Relaxed structures: Fm-3m SrO(100) on P63/mmc SrIn2P2(0001)

8 cells of SrO(100) on 7 of SrIn2P2(0001), with [01-1] along [1-100]; the film is strained by −1.3% and −2.3% in the plane and +1.2% along its normal. The learned potential PET-MAD placed the film on the substrate, for up to three pairs of terminations. DFT then relaxed up to 6 Å on each side of the interface, with the rest of the substrate held and the rest of the film rigid, and the same atoms of each slab alone.

The interface (42 In, 56 O, 42 P and 77 Sr atoms), relaxed in r2SCAN+rVV10:
217
Lattice="0 7.1145 0 -14.3765 -3.5573 0 0 0 56" pbc="T T F"
In -12.323 -2.37 6.634
In -10.269 1.187 6.634
In -6.162 1.187 6.634
In -2.054 1.188 6.634
In -8.216 4.745 6.634
In -4.108 4.745 6.634
In 0 4.745 6.634
P -10.269 -1.183 7.847
P -6.161 -1.183 7.847
P -12.323 2.374 7.847
P -8.215 2.374 7.847
P -4.108 2.374 7.847
P 0 2.374 7.847
P -2.054 5.932 7.847
Sr -12.323 0.002 9.774
Sr -8.215 0.002 9.774
Sr -4.107 0.002 9.774
Sr 0 0.002 9.774
Sr -10.269 3.559 9.774
Sr -6.161 3.559 9.774
Sr -2.054 3.559 9.774
P -12.323 -2.372 11.757
P -10.269 1.186 11.757
P -6.161 1.186 11.757
P -2.054 1.186 11.757
P -8.215 4.743 11.757
P -4.108 4.743 11.757
P 0 4.743 11.757
In -10.269 -1.186 12.891
In -6.161 -1.186 12.891
In -12.323 2.372 12.891
In -8.215 2.371 12.891
In -4.108 2.372 12.891
In 0 2.372 12.891
In -2.054 5.929 12.891
In -10.269 -1.186 15.67
In -6.161 -1.186 15.67
In -12.323 2.372 15.67
In -8.215 2.371 15.67
In -4.108 2.372 15.67
In 0 2.372 15.67
In -2.054 5.929 15.67
P -12.323 -2.372 16.805
P -10.269 1.186 16.805
P -6.161 1.186 16.805
P -2.054 1.186 16.805
P -8.215 4.743 16.805
P -4.108 4.743 16.805
P 0 4.743 16.805
Sr -12.323 0 18.751
Sr -8.215 0 18.751
Sr -4.108 0 18.751
Sr 0 0 18.751
Sr -10.269 3.557 18.751
Sr -6.161 3.557 18.751
Sr -2.054 3.557 18.751
P -10.269 -1.186 20.697
P -6.161 -1.186 20.697
P -12.323 2.372 20.697
P -8.215 2.371 20.697
P -4.108 2.372 20.697
P 0 2.372 20.697
P -2.054 5.929 20.697
In -12.323 -2.372 21.831
In -10.269 1.186 21.831
In -6.161 1.186 21.831
In -2.054 1.186 21.831
In -8.215 4.743 21.831
In -4.108 4.743 21.831
In 0 4.743 21.831
In -12.323 -2.372 24.61
In -10.269 1.186 24.61
In -6.161 1.186 24.61
In -2.054 1.186 24.61
In -8.215 4.743 24.61
In -4.108 4.743 24.61
In 0 4.743 24.61
P -10.269 -1.186 25.745
P -6.161 -1.186 25.745
P -12.323 2.372 25.745
P -8.215 2.371 25.745
P -4.108 2.372 25.745
P 0 2.372 25.745
P -2.054 5.929 25.745
Sr -8.225 -0.017 27.627
Sr -4.098 -0.017 27.626
Sr -14.321 -3.543 27.716
Sr -12.377 0.014 27.717
Sr -6.161 3.55 27.721
Sr -10.245 3.555 27.725
Sr -2.077 3.555 27.725
P -6.161 1.137 29.467
P -10.266 1.154 29.524
P -2.056 1.153 29.521
P -12.236 -2.323 29.735
P -0.085 4.791 29.734
P -8.166 4.763 29.779
P -4.154 4.763 29.779
In -10.168 -1.094 30.798
In -6.16 -1.07 30.795
In -12.291 2.349 30.834
In -8.2 2.259 30.762
In -4.12 2.258 30.762
In -0.033 2.348 30.835
In -2.151 6.021 30.797
O -9.867 -1.056 32.955
O -6.158 -1.053 32.974
O -2.45 6.058 32.954
Sr -4.315 4.174 33.448
Sr -8 4.175 33.451
Sr -7.981 0.789 33.619
Sr -4.334 0.789 33.619
Sr -11.646 4.23 33.617
Sr -0.669 4.23 33.617
Sr -11.593 0.787 33.698
Sr -0.722 0.787 33.698
O -6.158 2.507 33.903
O -13.262 -1.033 33.996
O -13.43 2.524 33.995
O -9.77 2.522 33.956
O -2.546 2.523 33.956
O -11.501 0.712 36.35
O -7.944 0.671 36.252
O -4.37 0.671 36.252
O -0.814 0.712 36.35
Sr -9.745 2.527 36.324
Sr -6.157 2.53 36.277
Sr -2.57 2.527 36.324
O -7.945 4.357 36.259
O -4.37 4.357 36.261
O -11.512 -2.799 36.352
Sr -9.771 -1.055 36.382
Sr -6.157 -1.056 36.351
Sr -13.351 -1.045 36.357
Sr -13.34 2.512 36.357
O -0.802 4.316 36.352
Sr -2.543 6.059 36.382
Sr -11.548 -2.823 38.925
O -13.345 -1.045 38.925
O -9.751 -1.045 38.925
O -6.157 -1.045 38.925
Sr -11.548 0.734 38.925
Sr -7.954 0.734 38.925
Sr -4.36 0.734 38.925
Sr -0.766 0.734 38.925
O -13.345 2.513 38.925
O -9.751 2.513 38.925
O -6.157 2.513 38.925
O -2.563 2.513 38.925
Sr -7.954 4.291 38.925
Sr -4.36 4.291 38.925
Sr -0.766 4.291 38.925
O -2.563 6.07 38.925
O -11.548 -2.823 41.53
Sr -13.345 -1.045 41.53
Sr -9.751 -1.045 41.53
Sr -6.157 -1.045 41.53
O -11.548 0.734 41.53
O -7.954 0.734 41.53
O -4.36 0.734 41.53
O -0.766 0.734 41.53
Sr -13.345 2.513 41.53
Sr -9.751 2.513 41.53
Sr -6.157 2.513 41.53
Sr -2.563 2.513 41.53
O -7.954 4.291 41.53
O -4.36 4.291 41.53
O -0.766 4.291 41.53
Sr -2.563 6.07 41.53
Sr -11.548 -2.823 44.135
O -13.345 -1.045 44.135
O -9.751 -1.045 44.135
O -6.157 -1.045 44.135
Sr -11.548 0.734 44.135
Sr -7.954 0.734 44.135
Sr -4.36 0.734 44.135
Sr -0.766 0.734 44.135
O -13.345 2.513 44.135
O -9.751 2.513 44.135
O -6.157 2.513 44.135
O -2.563 2.513 44.135
Sr -7.954 4.291 44.135
Sr -4.36 4.291 44.135
Sr -0.766 4.291 44.135
O -2.563 6.07 44.135
O -11.549 -2.821 46.734
Sr -13.345 -1.043 46.739
Sr -9.751 -1.043 46.739
Sr -6.157 -1.043 46.739
O -11.549 0.736 46.734
O -7.955 0.736 46.734
O -4.361 0.736 46.734
O -0.767 0.736 46.734
Sr -13.345 2.514 46.739
Sr -9.751 2.514 46.739
Sr -6.157 2.514 46.739
Sr -2.563 2.514 46.739
O -7.955 4.293 46.734
O -4.361 4.293 46.734
O -0.767 4.293 46.734
Sr -2.563 6.071 46.739
O -13.346 -1.048 49.239
O -9.752 -1.048 49.239
O -6.158 -1.048 49.239
O -13.346 2.509 49.239
O -9.752 2.509 49.239
O -6.158 2.509 49.239
O -2.564 2.509 49.239
O -2.564 6.067 49.239
Sr -11.548 -2.824 49.321
Sr -11.548 0.734 49.321
Sr -7.954 0.734 49.321
Sr -4.36 0.734 49.321
Sr -0.766 0.734 49.321
Sr -7.954 4.291 49.321
Sr -4.36 4.291 49.321
Sr -0.766 4.291 49.321

The strained slab of Fm-3m SrO(100) alone (56 O and 56 Sr atoms), relaxed in r2SCAN+rVV10:
112
Lattice="0 7.1145 0 -14.3765 -3.5573 0 0 0 28.8" pbc="T T F"
Sr -11.546 -2.834 6.63
Sr -11.546 0.723 6.63
Sr -7.952 0.723 6.63
Sr -4.358 0.723 6.63
Sr -0.763 0.723 6.63
Sr -7.952 4.28 6.63
Sr -4.358 4.28 6.63
Sr -0.763 4.28 6.63
O -13.343 -1.056 6.693
O -9.749 -1.056 6.693
O -6.155 -1.056 6.693
O -13.343 2.501 6.693
O -9.749 2.501 6.693
O -6.155 2.501 6.693
O -2.561 2.501 6.693
O -2.561 6.058 6.693
O -11.546 -2.834 9.176
Sr -13.343 -1.055 9.203
Sr -9.749 -1.055 9.203
Sr -6.155 -1.055 9.203
O -11.546 0.723 9.176
O -7.952 0.723 9.176
O -4.358 0.723 9.176
O -0.763 0.723 9.176
Sr -13.343 2.502 9.203
Sr -9.749 2.502 9.203
Sr -6.155 2.502 9.203
Sr -2.561 2.502 9.203
O -7.952 4.281 9.176
O -4.358 4.281 9.176
O -0.763 4.281 9.176
Sr -2.561 6.059 9.203
Sr -11.546 -2.834 11.795
O -13.343 -1.055 11.795
O -9.748 -1.055 11.795
O -6.154 -1.055 11.795
Sr -11.546 0.724 11.795
Sr -7.951 0.724 11.795
Sr -4.357 0.724 11.795
Sr -0.763 0.724 11.795
O -13.343 2.502 11.795
O -9.748 2.502 11.795
O -6.154 2.502 11.795
O -2.56 2.502 11.795
Sr -7.951 4.281 11.795
Sr -4.357 4.281 11.795
Sr -0.763 4.281 11.795
O -2.56 6.06 11.795
O -11.546 -2.834 14.4
Sr -13.343 -1.055 14.4
Sr -9.748 -1.055 14.4
Sr -6.154 -1.055 14.4
O -11.546 0.724 14.4
O -7.951 0.724 14.4
O -4.357 0.724 14.4
O -0.763 0.724 14.4
Sr -13.343 2.502 14.4
Sr -9.748 2.502 14.4
Sr -6.154 2.502 14.4
Sr -2.56 2.502 14.4
O -7.951 4.281 14.4
O -4.357 4.281 14.4
O -0.763 4.281 14.4
Sr -2.56 6.06 14.4
Sr -11.546 -2.834 17.005
O -13.343 -1.055 17.005
O -9.748 -1.055 17.005
O -6.154 -1.055 17.005
Sr -11.546 0.724 17.005
Sr -7.951 0.724 17.005
Sr -4.357 0.724 17.005
Sr -0.763 0.724 17.005
O -13.343 2.502 17.005
O -9.748 2.502 17.005
O -6.154 2.502 17.005
O -2.56 2.502 17.005
Sr -7.951 4.281 17.005
Sr -4.357 4.281 17.005
Sr -0.763 4.281 17.005
O -2.56 6.06 17.005
O -11.546 -2.832 19.604
Sr -13.343 -1.054 19.609
Sr -9.748 -1.054 19.609
Sr -6.154 -1.054 19.609
O -11.546 0.725 19.604
O -7.952 0.725 19.604
O -4.358 0.725 19.604
O -0.764 0.725 19.604
Sr -13.343 2.504 19.609
Sr -9.748 2.504 19.609
Sr -6.154 2.504 19.609
Sr -2.56 2.504 19.609
O -7.952 4.283 19.604
O -4.358 4.283 19.604
O -0.764 4.283 19.604
Sr -2.56 6.061 19.609
O -13.343 -1.058 22.109
O -9.749 -1.058 22.109
O -6.155 -1.058 22.109
O -13.343 2.499 22.109
O -9.749 2.499 22.109
O -6.155 2.499 22.109
O -2.561 2.499 22.109
O -2.561 6.056 22.109
Sr -11.545 -2.834 22.191
Sr -11.545 0.723 22.191
Sr -7.951 0.723 22.191
Sr -4.357 0.723 22.191
Sr -0.763 0.723 22.191
Sr -7.951 4.281 22.191
Sr -4.357 4.281 22.191
Sr -0.763 4.281 22.191
